Relaxed structures from a DFT study of NH3 adsorbed on hydroxylated monoclinic ZrO2(-111), with 2.3 terminal OH, 2.3 bridging OH and 2.3 H2O per nm²

They can include metastable forms and reference structures, such as a clean host or a free molecule. Learned potentials proposed many of the starting structures, and made any amorphous part.

A slab (H27NO84Zr36), relaxed in r2SCAN+rVV10 with the first 54 atoms held:
148
Lattice="11.9703 0 0 -4.9808 11.1149 0 0 0 28" pbc="T T F"
H 5.86 0.413 5.001
H 0.212 4.119 5
H 6.529 7.819 5
H 2.756 1.686 5.136
H 9.077 5.382 5.142
H 3.428 9.094 5.138
O 3.111 2.58 5.241
H 2.304 3.185 5.204
O -2.541 6.278 5.242
H 8.622 6.88 5.203
O 3.781 9.988 5.242
H 2.974 10.592 5.203
O 6.649 0.411 5.551
O 0.999 4.117 5.552
O 7.317 7.815 5.551
H 7.423 2.475 5.791
H 1.771 6.178 5.792
H -3.879 9.885 5.791
O 7.936 3.178 6.227
O 2.284 6.881 6.227
O -3.366 10.587 6.227
O 10.723 0.509 6.805
O 5.073 4.215 6.805
O -0.578 7.92 6.805
O 4.259 0.51 6.94
O -1.391 4.214 6.941
O 4.928 7.92 6.941
Zr 3.949 6.026 7.35
Zr -1.702 9.731 7.35
Zr 9.599 2.321 7.351
Zr 3.822 2.596 7.441
Zr -1.828 6.301 7.441
Zr 4.492 10.006 7.441
O 8.315 0.715 7.514
O 2.665 4.42 7.515
O -2.986 8.125 7.513
Zr 6.312 0.16 7.612
O 1.773 2 7.566
Zr 0.662 3.865 7.612
O 8.094 5.705 7.568
Zr 6.982 7.569 7.612
O 2.442 9.41 7.565
Zr 0.514 0.441 7.912
Zr 6.833 4.146 7.912
Zr 1.183 7.851 7.912
O 5.869 2.146 8.228
O 0.219 5.851 8.228
O 6.539 9.556 8.228
O -0.573 2.288 8.497
O 5.747 5.994 8.497
O 0.096 9.698 8.497
O 8.567 3.174 8.825
O 2.917 6.88 8.825
O -2.733 10.584 8.825
O 3.768 2.891 9.492
O -1.877 6.598 9.493
O 4.44 10.294 9.492
O 6.672 0.197 9.875
O 1.024 3.902 9.88
O 7.342 7.61 9.885
O 0.221 0.331 10.046
O 0.89 7.741 10.047
O 6.539 4.041 10.05
Zr 5.517 2.044 10.397
Zr -0.132 5.747 10.399
Zr 6.187 9.449 10.398
O 4.247 0.457 10.658
Zr -0.257 2.342 10.659
O -1.397 4.161 10.662
Zr 6.061 6.052 10.692
O 4.92 7.866 10.674
Zr 0.41 9.752 10.655
O 9.735 1.734 10.828
Zr 8.587 3.558 10.841
O 4.082 5.437 10.84
Zr 2.943 7.257 10.849
O -1.567 9.143 10.836
Zr -2.713 10.964 10.844
Zr 8.469 0.154 11.065
Zr 2.818 3.85 11.075
Zr -2.831 7.556 11.075
O 1.785 1.853 11.448
O 8.118 5.564 11.438
O 2.455 9.265 11.442
O 7.307 2.003 11.601
O 1.662 5.704 11.615
O -3.994 9.407 11.62
O 4.565 3.001 11.981
O -1.077 6.705 11.985
O 5.247 10.422 11.98
O -0.257 2.679 12.694
O 6.066 6.37 12.722
O 0.406 10.098 12.685
O 8.915 3.595 12.997
O 3.27 7.315 13.03
O -2.396 11.013 13.004
O 8.11 0.059 13.204
O 2.451 3.733 13.231
O -3.178 7.45 13.232
Zr 1.499 1.744 13.591
Zr 7.817 5.446 13.577
Zr 2.158 9.165 13.572
O 5.659 1.453 13.942
Zr 7.665 2.016 13.858
O 6.573 3.869 13.947
Zr 2.03 5.721 13.859
O 0.917 7.592 13.943
Zr -3.634 9.422 13.862
O 0.25 0.178 13.965
Zr 4.511 3.291 14.021
O 0.022 5.167 13.963
Zr -1.133 6.995 14.026
O 6.323 8.868 13.979
Zr 5.181 10.723 14.012
Zr -1.273 3.576 14.162
Zr -0.61 10.984 14.161
Zr 5.032 7.297 14.253
O 4.069 5.333 14.529
O 9.714 1.672 14.571
O -1.592 9.084 14.562
O 3.259 1.682 14.7
O -2.375 5.384 14.684
O 3.906 9.169 14.653
O 0.402 2.729 15.276
O 6.814 6.386 15.254
O 1.066 10.138 15.273
H 0.915 3.443 15.692
H 7.321 7.095 15.686
H 1.579 10.867 15.673
O 7.307 1.676 15.918
O 1.716 5.497 15.939
O -3.983 9.135 15.939
O 5.252 3.309 16.247
H 5.692 4.171 16.243
H 6.733 10.073 16.248
H 6.016 2.654 16.275
H 0.377 6.442 16.302
O -0.428 7.036 16.255
H -0.076 7.936 16.31
O 5.878 10.622 16.264
H 11.147 0.414 16.433
H 2.522 5.347 16.439
H 8.107 1.677 16.453
H -3.182 9.158 16.471
N 4.639 7.509 16.612
H 3.647 7.542 16.824
H 5.018 8.414 16.885
H 5.074 6.789 17.177

A slab (H27NO84Zr36), relaxed in r2SCAN+rVV10 with the first 54 atoms held:
148
Lattice="11.9703 0 0 -4.9808 11.1149 0 0 0 28" pbc="T T F"
H 5.86 0.413 5.001
H 0.212 4.119 5
H 6.529 7.819 5
H 2.756 1.686 5.136
H 9.077 5.382 5.142
H 3.428 9.094 5.138
O 3.111 2.58 5.241
H 2.304 3.185 5.204
O -2.541 6.278 5.242
H 8.622 6.88 5.203
O 3.781 9.988 5.242
H 2.974 10.592 5.203
O 6.649 0.411 5.551
O 0.999 4.117 5.552
O 7.317 7.815 5.551
H 7.423 2.475 5.791
H 1.771 6.178 5.792
H -3.879 9.885 5.791
O 7.936 3.178 6.227
O 2.284 6.881 6.227
O -3.366 10.587 6.227
O 10.723 0.509 6.805
O 5.073 4.215 6.805
O -0.578 7.92 6.805
O 4.259 0.51 6.94
O -1.391 4.214 6.941
O 4.928 7.92 6.941
Zr 3.949 6.026 7.35
Zr -1.702 9.731 7.35
Zr 9.599 2.321 7.351
Zr 3.822 2.596 7.441
Zr -1.828 6.301 7.441
Zr 4.492 10.006 7.441
O 8.315 0.715 7.514
O 2.665 4.42 7.515
O -2.986 8.125 7.513
Zr 6.312 0.16 7.612
O 1.773 2 7.566
Zr 0.662 3.865 7.612
O 8.094 5.705 7.568
Zr 6.982 7.569 7.612
O 2.442 9.41 7.565
Zr 0.514 0.441 7.912
Zr 6.833 4.146 7.912
Zr 1.183 7.851 7.912
O 5.869 2.146 8.228
O 0.219 5.851 8.228
O 6.539 9.556 8.228
O -0.573 2.288 8.497
O 5.747 5.994 8.497
O 0.096 9.698 8.497
O 8.567 3.174 8.825
O 2.917 6.88 8.825
O -2.733 10.584 8.825
O 3.77 2.884 9.492
O -1.882 6.598 9.492
O 4.443 10.303 9.493
O 6.672 0.2 9.884
O 1.022 3.902 9.875
O 7.345 7.608 9.88
O 0.221 0.332 10.047
O 6.541 4.037 10.046
O 0.888 7.747 10.05
Zr 5.518 2.039 10.398
Zr -0.134 5.749 10.397
Zr 6.188 9.452 10.399
O 4.25 0.457 10.673
Zr -0.259 2.342 10.655
O -1.403 4.162 10.657
Zr 6.063 6.048 10.659
O 4.923 7.866 10.661
Zr 0.41 9.757 10.692
O 9.733 1.733 10.836
Zr 8.588 3.555 10.844
O 4.085 5.44 10.828
Zr 2.937 7.263 10.841
O -1.568 9.143 10.841
Zr -2.707 10.962 10.85
Zr 8.47 0.146 11.075
Zr 2.818 3.86 11.065
Zr -2.832 7.556 11.076
O 1.786 1.855 11.442
O 8.105 5.558 11.448
O 2.467 9.27 11.438
O 7.307 1.997 11.619
O 1.657 5.708 11.601
O -3.988 9.409 11.616
O 4.577 3.012 11.98
O -1.085 6.706 11.981
O 5.243 10.41 11.985
O -0.263 2.689 12.685
O 6.064 6.386 12.693
O 0.416 10.076 12.722
O 8.905 3.604 13.003
O 3.265 7.301 12.996
O -2.379 11.021 13.03
O 8.123 0.041 13.232
O 2.46 3.765 13.204
O -3.199 7.439 13.232
Zr 1.49 1.756 13.572
Zr 7.819 5.449 13.591
Zr 2.167 9.152 13.577
O 0.247 0.184 13.94
Zr 7.667 2.013 13.862
O 0.009 5.159 13.942
Zr 2.015 5.722 13.858
O 0.922 7.575 13.948
Zr -3.619 9.428 13.86
O 5.654 1.459 13.98
Zr 4.512 3.314 14.011
O 6.57 3.884 13.963
Zr -1.139 6.997 14.021
O 6.343 8.873 13.966
Zr 5.188 10.701 14.026
Zr -1.279 3.575 14.16
Zr 5.047 7.282 14.161
Zr -0.618 11.003 14.253
O -1.58 9.039 14.53
O 9.709 1.675 14.562
O 4.064 5.378 14.57
O 3.236 1.76 14.653
O -2.391 5.388 14.7
O 3.946 9.091 14.684
O 0.397 2.729 15.273
O 6.722 6.434 15.277
O 1.165 10.093 15.254
H 0.91 3.457 15.674
H 7.235 7.146 15.694
H 1.671 10.804 15.684
O 7.318 1.729 15.939
O 1.657 5.383 15.918
O -3.933 9.211 15.94
H 6.067 2.671 16.247
O -0.4 7.012 16.247
H 0.037 7.876 16.247
H 11.224 0.533 16.308
O 5.211 3.219 16.261
H 0.366 6.359 16.275
H 6.7 10.155 16.302
O 5.894 10.747 16.254
H 5.498 4.127 16.428
H -3.125 9.063 16.44
H 8.12 1.752 16.471
H 2.457 5.384 16.453
N 3.979 0.106 16.614
H 2.989 0.152 16.833
H 4.37 1.008 16.88
H -0.569 10.5 17.18

A slab (H27NO84Zr36), relaxed in r2SCAN+rVV10 with the first 54 atoms held:
148
Lattice="11.9703 0 0 -4.9808 11.1149 0 0 0 28" pbc="T T F"
H 5.86 0.413 5.001
H 0.212 4.119 5
H 6.529 7.819 5
H 2.756 1.686 5.136
H 9.077 5.382 5.142
H 3.428 9.094 5.138
O 3.111 2.58 5.241
H 2.304 3.185 5.204
O -2.541 6.278 5.242
H 8.622 6.88 5.203
O 3.781 9.988 5.242
H 2.974 10.592 5.203
O 6.649 0.411 5.551
O 0.999 4.117 5.552
O 7.317 7.815 5.551
H 7.423 2.475 5.791
H 1.771 6.178 5.792
H -3.879 9.885 5.791
O 7.936 3.178 6.227
O 2.284 6.881 6.227
O -3.366 10.587 6.227
O 10.723 0.509 6.805
O 5.073 4.215 6.805
O -0.578 7.92 6.805
O 4.259 0.51 6.94
O -1.391 4.214 6.941
O 4.928 7.92 6.941
Zr 3.949 6.026 7.35
Zr -1.702 9.731 7.35
Zr 9.599 2.321 7.351
Zr 3.822 2.596 7.441
Zr -1.828 6.301 7.441
Zr 4.492 10.006 7.441
O 8.315 0.715 7.514
O 2.665 4.42 7.515
O -2.986 8.125 7.513
Zr 6.312 0.16 7.612
O 1.773 2 7.566
Zr 0.662 3.865 7.612
O 8.094 5.705 7.568
Zr 6.982 7.569 7.612
O 2.442 9.41 7.565
Zr 0.514 0.441 7.912
Zr 6.833 4.146 7.912
Zr 1.183 7.851 7.912
O 5.869 2.146 8.228
O 0.219 5.851 8.228
O 6.539 9.556 8.228
O -0.573 2.288 8.497
O 5.747 5.994 8.497
O 0.096 9.698 8.497
O 8.567 3.174 8.825
O 2.917 6.88 8.825
O -2.733 10.584 8.825
O 3.769 2.898 9.493
O -1.872 6.604 9.494
O 4.441 10.298 9.49
O 6.672 0.199 9.874
O 1.027 3.905 9.881
O 7.344 7.609 9.886
O 0.221 0.333 10.046
O 0.889 7.741 10.049
O 6.538 4.042 10.05
Zr 5.515 2.045 10.395
Zr -0.13 5.746 10.4
Zr 6.188 9.449 10.397
O 4.245 0.456 10.645
O -1.399 4.158 10.645
Zr -0.258 2.345 10.658
Zr 6.061 6.053 10.694
O 4.919 7.866 10.667
Zr 0.412 9.753 10.654
O 9.739 1.735 10.838
Zr 8.588 3.56 10.84
O 4.082 5.439 10.845
Zr 2.943 7.258 10.85
O -1.562 9.139 10.85
Zr -2.711 10.963 10.842
Zr 8.468 0.155 11.063
Zr 2.816 3.854 11.082
Zr -2.83 7.551 11.077
O 1.785 1.854 11.445
O 8.118 5.564 11.436
O 2.458 9.267 11.438
O 7.306 2.006 11.6
O 1.662 5.706 11.621
O -3.992 9.406 11.616
O 4.558 2.994 11.982
O -1.087 6.667 11.995
O 5.242 10.415 11.976
O -0.242 2.716 12.694
O 6.073 6.379 12.722
O 0.418 10.127 12.678
O 8.925 3.602 12.994
O 3.281 7.324 13.031
O -2.389 11.021 12.998
O 8.113 0.065 13.202
O 2.443 3.74 13.248
O -3.174 7.454 13.234
Zr 1.507 1.741 13.58
Zr 7.822 5.451 13.576
Zr 2.161 9.173 13.568
O 0.247 0.179 13.924
Zr 7.669 2.021 13.857
O 6.579 3.871 13.94
Zr 2.048 5.747 13.869
O 0.9 7.605 13.861
Zr -3.631 9.426 13.858
O 5.664 1.456 13.952
Zr 4.516 3.293 14.019
Zr -1.126 7.002 14.034
O 6.327 8.871 13.985
Zr 5.181 10.727 14.007
O 0.057 5.166 14.072
Zr -1.272 3.58 14.166
Zr -0.606 10.991 14.157
Zr 5.039 7.306 14.259
O 4.085 5.313 14.506
O 9.717 1.681 14.563
O -1.588 9.092 14.551
O 3.254 1.684 14.706
O -2.371 5.386 14.683
O 3.909 9.178 14.651
O 0.371 2.648 15.296
O 6.817 6.386 15.256
O 1.06 10.129 15.272
H 7.32 7.09 15.699
H 1.577 10.849 15.681
H 0.902 3.276 15.8
O 7.317 1.684 15.919
O -3.971 9.172 15.936
O 1.893 5.992 15.965
O 5.259 3.314 16.246
H 5.698 4.177 16.24
O -0.421 7.156 16.242
H 6.732 10.11 16.248
O 5.891 10.677 16.247
H 6.024 2.66 16.276
H 0.445 6.65 16.307
H -0.158 8.087 16.279
H 11.184 0.47 16.367
H 8.117 1.68 16.453
H 2.528 5.481 16.475
H -3.17 9.191 16.467
N 4.57 7.472 16.591
H 3.562 7.365 16.695
H 4.815 8.406 16.906
H 5.037 6.789 17.176

A slab (H27NO84Zr36), relaxed in r2SCAN+rVV10 with the first 54 atoms held:
148
Lattice="11.9703 0 0 -4.9808 11.1149 0 0 0 28" pbc="T T F"
H 5.86 0.413 5.001
H 0.212 4.119 5
H 6.529 7.819 5
H 2.756 1.686 5.136
H 9.077 5.382 5.142
H 3.428 9.094 5.138
O 3.111 2.58 5.241
H 2.304 3.185 5.204
O -2.541 6.278 5.242
H 8.622 6.88 5.203
O 3.781 9.988 5.242
H 2.974 10.592 5.203
O 6.649 0.411 5.551
O 0.999 4.117 5.552
O 7.317 7.815 5.551
H 7.423 2.475 5.791
H 1.771 6.178 5.792
H -3.879 9.885 5.791
O 7.936 3.178 6.227
O 2.284 6.881 6.227
O -3.366 10.587 6.227
O 10.723 0.509 6.805
O 5.073 4.215 6.805
O -0.578 7.92 6.805
O 4.259 0.51 6.94
O -1.391 4.214 6.941
O 4.928 7.92 6.941
Zr 3.949 6.026 7.35
Zr -1.702 9.731 7.35
Zr 9.599 2.321 7.351
Zr 3.822 2.596 7.441
Zr -1.828 6.301 7.441
Zr 4.492 10.006 7.441
O 8.315 0.715 7.514
O 2.665 4.42 7.515
O -2.986 8.125 7.513
Zr 6.312 0.16 7.612
O 1.773 2 7.566
Zr 0.662 3.865 7.612
O 8.094 5.705 7.568
Zr 6.982 7.569 7.612
O 2.442 9.41 7.565
Zr 0.514 0.441 7.912
Zr 6.833 4.146 7.912
Zr 1.183 7.851 7.912
O 5.869 2.146 8.228
O 0.219 5.851 8.228
O 6.539 9.556 8.228
O -0.573 2.288 8.497
O 5.747 5.994 8.497
O 0.096 9.698 8.497
O 8.567 3.174 8.825
O 2.917 6.88 8.825
O -2.733 10.584 8.825
O 3.768 2.891 9.493
O -1.876 6.598 9.493
O 4.44 10.294 9.492
O 6.672 0.197 9.875
O 1.024 3.902 9.88
O 7.342 7.61 9.885
O 0.221 0.332 10.046
O 0.89 7.742 10.047
O 6.539 4.042 10.05
Zr 5.517 2.044 10.397
Zr -0.132 5.747 10.399
Zr 6.187 9.449 10.398
O 4.247 0.457 10.658
Zr -0.257 2.342 10.659
O -1.397 4.161 10.661
Zr 6.061 6.052 10.692
O 4.92 7.866 10.673
Zr 0.411 9.752 10.655
O 9.736 1.734 10.828
Zr 8.588 3.558 10.841
O 4.082 5.438 10.84
Zr 2.944 7.257 10.849
O -1.567 9.143 10.836
Zr -2.712 10.964 10.844
Zr 8.469 0.154 11.065
Zr 2.818 3.851 11.075
Zr -2.831 7.556 11.075
O 1.785 1.853 11.448
O 8.118 5.564 11.438
O 2.455 9.265 11.442
O 7.307 2.003 11.601
O 1.662 5.704 11.615
O -3.994 9.407 11.62
O 4.565 3.001 11.981
O -1.077 6.705 11.985
O 5.247 10.422 11.98
O -0.256 2.68 12.693
O 6.066 6.371 12.722
O 0.407 10.098 12.685
O 8.916 3.595 12.996
O 3.271 7.315 13.03
O -2.396 11.014 13.004
O 8.111 0.059 13.204
O 2.452 3.733 13.232
O -3.177 7.45 13.232
Zr 1.499 1.744 13.591
Zr 7.818 5.446 13.577
Zr 2.159 9.165 13.573
O 5.659 1.453 13.942
Zr 7.665 2.016 13.858
O 6.573 3.87 13.948
Zr 2.031 5.722 13.859
O 0.917 7.593 13.942
Zr -3.634 9.422 13.863
O 0.25 0.178 13.964
Zr 4.512 3.292 14.021
O 0.023 5.168 13.964
Zr -1.133 6.995 14.026
O 6.324 8.868 13.981
Zr 5.181 10.724 14.012
Zr -1.273 3.576 14.162
Zr -0.61 10.984 14.161
Zr 5.032 7.297 14.253
O 4.07 5.334 14.531
O 9.714 1.673 14.57
O -1.592 9.084 14.562
O 3.259 1.683 14.7
O -2.374 5.384 14.684
O 3.906 9.169 14.653
O 0.402 2.729 15.276
O 6.815 6.385 15.254
O 1.067 10.139 15.273
H 0.916 3.443 15.693
H 7.322 7.094 15.686
H 1.58 10.868 15.673
O 7.308 1.674 15.918
O 1.716 5.5 15.939
O -3.981 9.14 15.94
O 5.252 3.307 16.247
H 5.691 4.169 16.246
H 6.735 10.079 16.248
H 6.017 2.652 16.275
H 0.378 6.444 16.302
O -0.428 7.038 16.255
H -0.076 7.938 16.31
O 5.879 10.627 16.264
H 11.147 0.42 16.431
H 2.523 5.354 16.44
H 8.107 1.675 16.452
H -3.18 9.164 16.472
N 4.653 7.517 16.615
H 3.662 7.561 16.833
H 5.042 8.42 16.881
H 5.086 6.796 17.18

A slab (H27NO84Zr36), relaxed in r2SCAN+rVV10 with the first 54 atoms held:
148
Lattice="11.9703 0 0 -4.9808 11.1149 0 0 0 28" pbc="T T F"
H 5.86 0.413 5.001
H 0.212 4.119 5
H 6.529 7.819 5
H 2.756 1.686 5.136
H 9.077 5.382 5.142
H 3.428 9.094 5.138
O 3.111 2.58 5.241
H 2.304 3.185 5.204
O -2.541 6.278 5.242
H 8.622 6.88 5.203
O 3.781 9.988 5.242
H 2.974 10.592 5.203
O 6.649 0.411 5.551
O 0.999 4.117 5.552
O 7.317 7.815 5.551
H 7.423 2.475 5.791
H 1.771 6.178 5.792
H -3.879 9.885 5.791
O 7.936 3.178 6.227
O 2.284 6.881 6.227
O -3.366 10.587 6.227
O 10.723 0.509 6.805
O 5.073 4.215 6.805
O -0.578 7.92 6.805
O 4.259 0.51 6.94
O -1.391 4.214 6.941
O 4.928 7.92 6.941
Zr 3.949 6.026 7.35
Zr -1.702 9.731 7.35
Zr 9.599 2.321 7.351
Zr 3.822 2.596 7.441
Zr -1.828 6.301 7.441
Zr 4.492 10.006 7.441
O 8.315 0.715 7.514
O 2.665 4.42 7.515
O -2.986 8.125 7.513
Zr 6.312 0.16 7.612
O 1.773 2 7.566
Zr 0.662 3.865 7.612
O 8.094 5.705 7.568
Zr 6.982 7.569 7.612
O 2.442 9.41 7.565
Zr 0.514 0.441 7.912
Zr 6.833 4.146 7.912
Zr 1.183 7.851 7.912
O 5.869 2.146 8.228
O 0.219 5.851 8.228
O 6.539 9.556 8.228
O -0.573 2.288 8.497
O 5.747 5.994 8.497
O 0.096 9.698 8.497
O 8.567 3.174 8.825
O 2.917 6.88 8.825
O -2.733 10.584 8.825
O 3.776 2.91 9.494
O -1.868 6.62 9.493
O 4.446 10.319 9.489
O 6.676 0.205 9.875
O 1.03 3.912 9.876
O 7.349 7.606 9.878
O 0.221 0.338 10.049
O 6.542 4.042 10.049
O 0.889 7.744 10.051
Zr 5.517 2.046 10.396
Zr -0.13 5.748 10.401
Zr 6.187 9.453 10.398
O 4.242 0.461 10.627
O -1.407 4.16 10.604
O 4.917 7.867 10.636
Zr -0.255 2.354 10.657
Zr 6.065 6.053 10.659
Zr 0.414 9.759 10.658
Zr 8.595 3.563 10.848
Zr 2.938 7.265 10.845
Zr -2.714 10.975 10.845
O 9.749 1.738 10.875
O 4.089 5.444 10.856
O -1.553 9.142 10.877
Zr 8.47 0.152 11.073
Zr 2.816 3.861 11.084
Zr -2.827 7.553 11.079
O 1.781 1.873 11.441
O 8.111 5.568 11.444
O 2.463 9.276 11.435
O 7.312 2.006 11.612
O 1.66 5.706 11.623
O -3.986 9.406 11.601
O 4.56 2.99 11.986
O -1.108 6.628 12.005
O 5.216 10.378 11.98
O -0.212 2.822 12.682
O 6.096 6.44 12.686
O 0.453 10.19 12.67
O 8.938 3.633 13.004
O 3.287 7.336 13.001
O -2.374 11.048 12.992
O 8.118 0.056 13.236
O -3.177 7.467 13.247
O 2.474 3.775 13.258
Zr 1.498 1.774 13.592
Zr 7.849 5.467 13.586
Zr 2.179 9.181 13.573
O 0.881 7.639 13.744
O 0.23 0.191 13.79
Zr -3.621 9.457 13.846
Zr 7.686 2.047 13.859
O 6.576 3.913 13.918
Zr 2.047 5.775 13.875
O 5.676 1.492 13.987
Zr 4.526 3.318 14.021
Zr -1.116 7.034 14.042
O 6.351 8.893 14.003
Zr 5.185 10.726 14.02
Zr -0.597 11.018 14.143
Zr -1.234 3.589 14.197
O 0.092 5.209 14.184
Zr 5.068 7.301 14.159
O 9.715 1.695 14.521
O 4.101 5.38 14.535
O -1.568 9.116 14.516
O 3.258 1.706 14.704
O -2.367 5.404 14.698
O 3.937 9.114 14.697
O 0.339 2.571 15.256
O 6.731 6.426 15.283
O 1.053 10.115 15.271
H 7.25 7.117 15.725
H 1.576 10.802 15.719
O 7.344 1.816 15.931
O 1.932 6.215 15.947
O -3.915 9.339 15.923
H 0.92 2.926 16.021
H 11.309 0.682 16.157
H 0.543 6.879 16.247
O -0.378 7.302 16.206
H -0.202 8.255 16.215
O 5.963 10.896 16.189
H 6.044 2.723 16.272
O 5.224 3.319 16.252
H 5.57 4.219 16.342
H 6.767 10.293 16.253
H 2.739 6.447 16.412
H 8.135 1.81 16.478
H -3.113 9.33 16.453
H 2.875 3.146 17.028
H 1.941 4.499 16.957
N 1.932 3.498 17.16
H 1.686 3.369 18.133

A slab (H24O84Zr36), relaxed in r2SCAN+rVV10 with the first 54 atoms held:
144
Lattice="11.9703 0 0 -4.9808 11.1149 0 0 0 28" pbc="T T F"
H 5.86 0.413 5.001
H 0.212 4.119 5
H 6.529 7.819 5
H 2.756 1.686 5.136
H 9.077 5.382 5.142
H 3.428 9.094 5.138
O 3.111 2.58 5.241
H 2.304 3.185 5.204
O -2.541 6.278 5.242
H 8.622 6.88 5.203
O 3.781 9.988 5.242
H 2.974 10.592 5.203
O 6.649 0.411 5.551
O 0.999 4.117 5.552
O 7.317 7.815 5.551
H 7.423 2.475 5.791
H 1.771 6.178 5.792
H -3.879 9.885 5.791
O 7.936 3.178 6.227
O 2.284 6.881 6.227
O -3.366 10.587 6.227
O 10.723 0.509 6.805
O 5.073 4.215 6.805
O -0.578 7.92 6.805
O 4.259 0.51 6.94
O -1.391 4.214 6.941
O 4.928 7.92 6.941
Zr 3.949 6.026 7.35
Zr -1.702 9.731 7.35
Zr 9.599 2.321 7.351
Zr 3.822 2.596 7.441
Zr -1.828 6.301 7.441
Zr 4.492 10.006 7.441
O 8.315 0.715 7.514
O 2.665 4.42 7.515
O -2.986 8.125 7.513
Zr 6.312 0.16 7.612
O 1.773 2 7.566
Zr 0.662 3.865 7.612
O 8.094 5.705 7.568
Zr 6.982 7.569 7.612
O 2.442 9.41 7.565
Zr 0.514 0.441 7.912
Zr 6.833 4.146 7.912
Zr 1.183 7.851 7.912
O 5.869 2.146 8.228
O 0.219 5.851 8.228
O 6.539 9.556 8.228
O -0.573 2.288 8.497
O 5.747 5.994 8.497
O 0.096 9.698 8.497
O 8.567 3.174 8.825
O 2.917 6.88 8.825
O -2.733 10.584 8.825
O 3.771 2.895 9.494
O -1.878 6.601 9.494
O 4.441 10.305 9.494
O 6.674 0.198 9.878
O 1.024 3.903 9.879
O 7.344 7.608 9.879
O 0.222 0.335 10.048
O 6.541 4.04 10.048
O 0.891 7.744 10.048
Zr 5.516 2.043 10.402
Zr -0.134 5.748 10.401
Zr 6.186 9.453 10.401
O 4.249 0.458 10.658
Zr -0.255 2.345 10.66
O -1.401 4.163 10.657
Zr 6.065 6.05 10.661
O 4.919 7.868 10.658
Zr 0.414 9.755 10.66
O 9.737 1.736 10.84
Zr 8.588 3.556 10.846
O 4.086 5.441 10.84
Zr 2.938 7.261 10.846
O -1.563 9.146 10.841
Zr -2.712 10.966 10.846
Zr 8.471 0.15 11.078
Zr 2.821 3.855 11.079
Zr -2.83 7.559 11.078
O 1.789 1.859 11.449
O 8.109 5.564 11.449
O 2.459 9.269 11.449
O 7.31 1.998 11.611
O 1.659 5.702 11.611
O -3.991 9.408 11.611
O 4.568 3.003 11.986
O -1.083 6.705 11.987
O 5.238 10.414 11.986
O -0.248 2.702 12.691
O 6.071 6.405 12.69
O 0.422 10.112 12.689
O 8.912 3.609 13.003
O 3.262 7.314 13.003
O -2.389 11.02 13.002
O 8.117 0.044 13.238
O 2.466 3.749 13.24
O -3.184 7.454 13.239
Zr 1.503 1.752 13.59
Zr 7.822 5.457 13.591
Zr 2.171 9.162 13.59
O 0.248 0.189 13.938
Zr 7.672 2.025 13.868
O 6.568 3.895 13.939
Zr 2.022 5.731 13.869
O 0.915 7.601 13.931
Zr -3.629 9.435 13.867
O 5.664 1.471 13.957
Zr 4.515 3.303 14.034
O 0.015 5.176 13.963
Zr -1.136 7.008 14.034
O 6.333 8.881 13.955
Zr 5.184 10.713 14.033
Zr -1.271 3.581 14.163
Zr 5.05 7.286 14.163
Zr -0.601 10.991 14.162
O 9.721 1.679 14.553
O 4.072 5.382 14.553
O -1.581 9.089 14.551
O 3.262 1.688 14.693
O -2.388 5.393 14.693
O 3.932 9.098 14.693
O 0.402 2.727 15.274
O 6.724 6.438 15.272
O 1.072 10.139 15.272
H 0.916 3.432 15.707
H 7.238 7.149 15.697
H 1.586 10.847 15.701
O 7.324 1.742 15.926
O 1.679 5.476 15.93
O -3.978 9.148 15.925
O 5.218 3.298 16.244
O -0.431 7.022 16.241
O 5.888 10.713 16.243
H 11.231 0.489 16.35
H 6.02 2.689 16.279
H 0.377 6.419 16.278
H -0.077 7.917 16.344
H 6.688 10.104 16.28
H 5.578 4.189 16.356
H 8.113 1.732 16.476
H 2.467 5.47 16.481
H -3.189 9.139 16.477
